Relaxed structures: Fm-3m VN(100) on R-3m Sb(0001)

15 cells of VN(100) on 8 of Sb(0001), with [011] along [1-210]; the film is strained by +3.5% and −0.4% in the plane and −0.6% along its normal. The learned potential PET-MAD placed the film on the substrate, for up to three pairs of terminations. DFT then relaxed up to 6 Å on each side of the interface, with the rest of the substrate held and the rest of the film rigid, and the same atoms of each slab alone.

The interface (90 N, 64 Sb and 90 V atoms), relaxed in r2SCAN+rVV10:
244
Lattice="8.6593 0 0 0 14.9984 0 0 0 40.32" pbc="T T F"
Sb 0.001 0.005 7.236
Sb 4.33 0.005 7.236
Sb 2.166 3.755 7.236
Sb 6.495 3.755 7.236
Sb 0.001 7.504 7.236
Sb 4.33 7.504 7.236
Sb 2.166 11.254 7.236
Sb 6.495 11.254 7.236
Sb 2.168 1.255 8.738
Sb 6.497 1.255 8.738
Sb 0.003 5.004 8.738
Sb 4.332 5.004 8.738
Sb 2.168 8.754 8.738
Sb 6.497 8.754 8.738
Sb 0.003 12.503 8.738
Sb 4.332 12.503 8.738
Sb 0.005 2.503 11.057
Sb 4.335 2.503 11.057
Sb 2.17 6.253 11.057
Sb 6.499 6.253 11.057
Sb 0.005 10.002 11.057
Sb 4.335 10.002 11.057
Sb 2.17 13.752 11.057
Sb 6.499 13.752 11.057
Sb 0 0 12.547
Sb 4.33 0 12.547
Sb 2.165 3.75 12.547
Sb 6.494 3.75 12.547
Sb 0 7.499 12.547
Sb 4.33 7.499 12.547
Sb 2.165 11.249 12.547
Sb 6.494 11.249 12.547
Sb 2.165 1.25 14.809
Sb 6.494 1.25 14.809
Sb 0 5 14.809
Sb 4.33 5 14.809
Sb 2.165 8.749 14.809
Sb 6.494 8.749 14.809
Sb 0 12.499 14.809
Sb 4.33 12.499 14.809
Sb 0.005 2.522 16.349
Sb 4.323 2.517 16.33
Sb 6.499 6.252 16.328
Sb 0.018 10.017 16.319
Sb 4.325 10.015 16.304
Sb 2.156 13.764 16.322
Sb 6.496 13.758 16.304
Sb 2.149 6.252 16.352
Sb 4.315 7.543 18.478
Sb 6.498 11.231 18.479
Sb 4.334 14.971 18.492
Sb 6.49 3.802 18.591
Sb 8.623 7.575 18.669
Sb 2.209 11.256 18.678
Sb 8.653 14.949 18.676
Sb 2.179 3.772 18.933
Sb 6.404 1.241 20.07
Sb 2.232 8.759 20.1
Sb 6.357 8.851 20.079
Sb 8.594 12.403 20.107
Sb 4.477 12.53 20.077
Sb 2.233 1.039 20.191
Sb 8.554 5.134 20.177
Sb 4.443 5.21 20.15
N 3.944 7.534 22.846
N 1.071 10.44 22.831
N 6.841 10.551 22.82
N 6.87 1.469 22.906
N 3.953 1.635 22.923
N 6.725 4.458 22.928
N 1.031 7.471 22.926
N 6.834 7.498 22.946
N 3.949 10.586 22.876
N 6.774 13.552 22.884
N 3.849 13.655 22.918
N 1.001 1.498 22.958
N 1.023 4.473 22.987
N 3.869 4.469 23.032
V 2.546 8.817 22.969
V 5.577 9.14 22.975
V 8.261 11.869 23
V 5.253 12.328 22.997
N 0.98 13.503 22.966
V 5.352 0.131 23.098
V 2.583 0.196 23.069
V 5.513 2.94 23.145
V 8.183 5.735 23.054
V 2.516 6.04 23.141
V 5.096 6.023 23.073
V 8.313 9.003 23.079
V 2.263 11.977 23.07
V 8.148 14.911 23.119
V 8.216 2.967 23.153
V 2.386 3.055 23.16
V 4.007 10.367 24.779
V 6.76 10.407 24.848
V 1.017 10.744 24.833
V 3.725 7.509 24.903
V 1.182 7.617 24.933
V 6.795 7.718 24.879
V 4.068 13.491 24.919
V 6.655 13.528 24.942
N 5.296 0.095 25.018
V 1.199 1.495 24.958
V 3.732 1.531 24.973
V 6.77 1.456 24.964
N 8.226 2.925 25.036
N 5.336 3.021 25.027
V 0.763 4.564 25.04
V 6.915 4.564 24.971
N 2.382 5.945 25.033
N 5.327 6.047 24.983
N 8.204 6.156 24.995
N 5.291 8.949 24.969
N 2.462 9.129 24.961
N 8.331 9.067 24.979
N 5.361 11.917 24.957
N 2.581 12.019 24.974
N 8.112 12.013 24.958
V 1.017 13.312 24.988
N 2.451 14.906 25
N 8.224 14.981 24.986
N 2.413 3.109 25.051
V 3.902 4.547 25.086
V 2.391 0.111 27.02
N 6.768 1.391 27.019
N 3.933 1.471 27.024
N 0.924 1.557 26.995
N 6.728 4.619 27.007
V 2.624 5.991 27.024
V 5.072 5.994 27.015
N 1.026 7.522 27.017
N 6.718 7.455 26.993
N 3.863 7.618 26.984
V 8.128 8.938 27.005
N 0.995 10.495 26.964
N 3.955 10.53 27.01
N 6.789 10.544 26.988
V 2.459 11.982 27.023
V 8.377 11.974 27.025
N 1.039 13.522 27.009
N 3.825 13.509 27.001
N 6.888 13.474 27.001
V 8.353 0.045 27.081
V 2.423 2.793 27.071
V 5.562 2.968 27.08
V 7.971 3.036 27.07
N 3.869 4.366 27.069
N 0.961 4.53 27.057
V 8.196 6.171 27.059
V 5.509 8.999 27.088
V 2.456 9.223 27.082
V 5.358 12.145 27.054
V 5.362 14.77 27.056
N 2.445 0.003 29.029
N 5.331 0.003 29.029
N 8.218 0.003 29.029
V 1.002 1.503 29.029
V 3.888 1.503 29.029
V 6.774 1.503 29.029
N 2.445 3.003 29.029
N 5.331 3.003 29.029
N 8.218 3.003 29.029
V 1.002 4.502 29.029
V 3.888 4.502 29.029
V 6.774 4.502 29.029
N 2.445 6.002 29.029
N 5.331 6.002 29.029
N 8.218 6.002 29.029
V 1.002 7.502 29.029
V 3.888 7.502 29.029
V 6.774 7.502 29.029
N 2.445 9.002 29.029
N 5.331 9.002 29.029
N 8.218 9.002 29.029
V 1.002 10.502 29.029
V 3.888 10.502 29.029
V 6.774 10.502 29.029
N 2.445 12.002 29.029
N 5.331 12.002 29.029
N 8.218 12.002 29.029
V 1.002 13.501 29.029
V 3.888 13.501 29.029
V 6.774 13.501 29.029
V 2.451 0.004 31.141
V 5.337 0.004 31.141
V 8.224 0.004 31.141
N 1.009 1.505 31.052
N 3.896 1.505 31.052
N 6.782 1.505 31.052
V 2.451 3.004 31.141
V 5.337 3.004 31.141
V 8.224 3.004 31.141
N 1.009 4.504 31.052
N 3.896 4.504 31.052
N 6.782 4.504 31.052
V 2.451 6.003 31.141
V 5.337 6.003 31.141
V 8.224 6.003 31.141
N 1.009 7.504 31.052
N 3.896 7.504 31.052
N 6.782 7.504 31.052
V 2.451 9.003 31.141
V 5.337 9.003 31.141
V 8.224 9.003 31.141
N 1.009 10.504 31.052
N 3.896 10.504 31.052
N 6.782 10.504 31.052
V 2.451 12.003 31.141
V 5.337 12.003 31.141
V 8.224 12.003 31.141
N 1.009 13.503 31.052
N 3.896 13.503 31.052
N 6.782 13.503 31.052
V 1.006 1.504 32.94
V 3.892 1.504 32.94
V 6.779 1.504 32.94
V 1.006 4.504 32.94
V 3.892 4.504 32.94
V 6.779 4.504 32.94
V 1.006 7.503 32.94
V 3.892 7.503 32.94
V 6.779 7.503 32.94
V 1.006 10.503 32.94
V 3.892 10.503 32.94
V 6.779 10.503 32.94
V 1.006 13.503 32.94
V 3.892 13.503 32.94
V 6.779 13.503 32.94
N 2.453 0.006 33.17
N 5.34 0.006 33.17
N 8.226 0.006 33.17
N 2.453 3.006 33.17
N 5.34 3.006 33.17
N 8.226 3.006 33.17
N 2.453 6.006 33.17
N 5.34 6.006 33.17
N 8.226 6.006 33.17
N 2.453 9.005 33.17
N 5.34 9.005 33.17
N 8.226 9.005 33.17
N 2.453 12.005 33.17
N 5.34 12.005 33.17
N 8.226 12.005 33.17

The strained slab of Fm-3m VN(100) alone (90 N and 90 V atoms), relaxed in r2SCAN+rVV10:
180
Lattice="8.6593 0 0 0 14.9984 0 0 0 24" pbc="T T F"
N 0.866 1.357 6.82
N 6.608 1.557 6.785
N 0.969 10.334 6.775
N 6.721 10.589 6.805
N 3.763 1.485 6.893
N 0.983 4.358 6.896
N 3.895 4.421 6.886
N 6.75 4.564 6.893
N 0.91 7.346 6.888
N 3.79 7.478 6.889
N 3.853 10.5 6.869
N 0.985 13.34 6.938
N 3.837 13.466 6.886
N 6.745 13.573 6.862
N 6.641 7.608 6.968
V 5.163 0.037 7.098
V 7.977 0.121 7.072
V 2.236 2.768 7.097
V 8.121 2.899 7.111
V 5.406 3.147 7.103
V 8.295 5.773 7.123
V 2.515 5.86 7.146
V 2.302 8.717 7.081
V 8.063 9.065 7.105
V 5.357 9.209 7.11
V 2.307 11.784 7.095
V 8.29 11.842 7.085
V 5.329 12.223 7.097
V 2.48 14.885 7.114
V 5.084 6.046 7.152
V 0.962 10.652 8.834
V 6.726 1.341 8.882
V 1.087 1.458 8.892
V 6.658 10.332 8.892
V 3.864 10.425 8.898
V 6.643 13.514 8.936
N 5.223 0.042 9.003
V 3.69 1.502 8.973
N 8.134 2.85 9.003
N 2.349 3.045 8.996
N 5.289 2.957 8.977
V 3.848 4.399 8.991
V 0.698 4.476 8.984
V 6.85 4.488 8.983
N 2.308 5.857 9.017
N 5.24 5.998 8.999
N 8.112 6.1 8.99
V 1.096 7.507 8.951
V 3.586 7.477 8.972
V 6.699 7.671 8.974
N 5.159 8.919 9.027
N 8.239 9.005 8.988
N 2.343 9.087 8.987
N 5.305 11.916 8.994
N 2.483 11.989 8.998
N 8.053 11.964 8.967
V 0.936 13.288 8.999
V 3.974 13.462 8.987
N 2.389 14.876 8.979
N 8.198 14.933 8.954
V 2.361 0.119 11.012
N 3.898 1.449 11.01
N 6.687 1.351 10.975
N 0.879 1.54 10.963
V 7.92 2.981 11.042
N 3.776 4.324 11.021
N 0.874 4.484 11.035
N 6.646 4.556 11.003
V 2.526 5.948 11.021
V 4.967 5.936 11.006
N 6.635 7.378 11.008
N 0.923 7.486 11.011
N 3.772 7.578 11.002
V 7.995 8.909 10.985
N 0.894 10.439 10.957
N 3.85 10.51 11.019
N 6.699 10.521 10.988
V 8.314 11.956 11.018
N 0.955 13.539 11.018
N 3.729 13.462 11.009
N 6.843 13.454 10.992
V 5.295 14.718 11.05
V 8.258 0.079 11.083
V 2.38 2.771 11.077
V 5.471 2.91 11.079
V 8.138 6.072 11.062
V 5.433 8.952 11.084
V 2.364 9.191 11.097
V 2.294 11.954 11.062
V 5.297 12.168 11.063
V 0.922 1.461 13.023
V 3.809 1.461 13.023
V 6.695 1.461 13.023
N 2.365 2.961 13.023
N 5.252 2.961 13.023
N 8.138 2.961 13.023
V 0.922 4.46 13.023
V 3.809 4.46 13.023
V 6.695 4.46 13.023
N 2.365 5.96 13.023
N 5.252 5.96 13.023
N 8.138 5.96 13.023
V 0.922 7.46 13.023
V 3.809 7.46 13.023
V 6.695 7.46 13.023
N 2.365 8.96 13.023
N 5.252 8.96 13.023
N 8.138 8.96 13.023
V 0.922 10.46 13.023
V 3.809 10.46 13.023
V 6.695 10.46 13.023
N 2.365 11.96 13.023
N 5.252 11.96 13.023
N 8.138 11.96 13.023
V 0.922 13.459 13.023
V 3.809 13.459 13.023
V 6.695 13.459 13.023
N 2.365 14.959 13.023
N 5.252 14.959 13.023
N 8.138 14.959 13.023
N 0.93 1.463 15.047
N 3.816 1.463 15.047
N 6.703 1.463 15.047
N 0.93 4.462 15.047
N 3.816 4.462 15.047
N 6.703 4.462 15.047
N 0.93 7.462 15.047
N 3.816 7.462 15.047
N 6.703 7.462 15.047
N 0.93 10.462 15.047
N 3.816 10.462 15.047
N 6.703 10.462 15.047
N 0.93 13.461 15.047
N 3.816 13.461 15.047
N 6.703 13.461 15.047
V 2.371 2.962 15.136
V 5.258 2.962 15.136
V 8.144 2.962 15.136
V 2.371 5.961 15.136
V 5.258 5.961 15.136
V 8.144 5.961 15.136
V 2.371 8.961 15.136
V 5.258 8.961 15.136
V 8.144 8.961 15.136
V 2.371 11.961 15.136
V 5.258 11.961 15.136
V 8.144 11.961 15.136
V 2.371 14.96 15.136
V 5.258 14.96 15.136
V 8.144 14.96 15.136
V 0.926 1.462 16.935
V 3.813 1.462 16.935
V 6.699 1.462 16.935
V 0.926 4.462 16.935
V 3.813 4.462 16.935
V 6.699 4.462 16.935
V 0.926 7.461 16.935
V 3.813 7.461 16.935
V 6.699 7.461 16.935
V 0.926 10.461 16.935
V 3.813 10.461 16.935
V 6.699 10.461 16.935
V 0.926 13.461 16.935
V 3.813 13.461 16.935
V 6.699 13.461 16.935
N 2.374 2.964 17.164
N 5.26 2.964 17.164
N 8.147 2.964 17.164
N 2.374 5.964 17.164
N 5.26 5.964 17.164
N 8.147 5.964 17.164
N 2.374 8.963 17.164
N 5.26 8.963 17.164
N 8.147 8.963 17.164
N 2.374 11.963 17.164
N 5.26 11.963 17.164
N 8.147 11.963 17.164
N 2.374 14.963 17.164
N 5.26 14.963 17.164
N 8.147 14.963 17.164
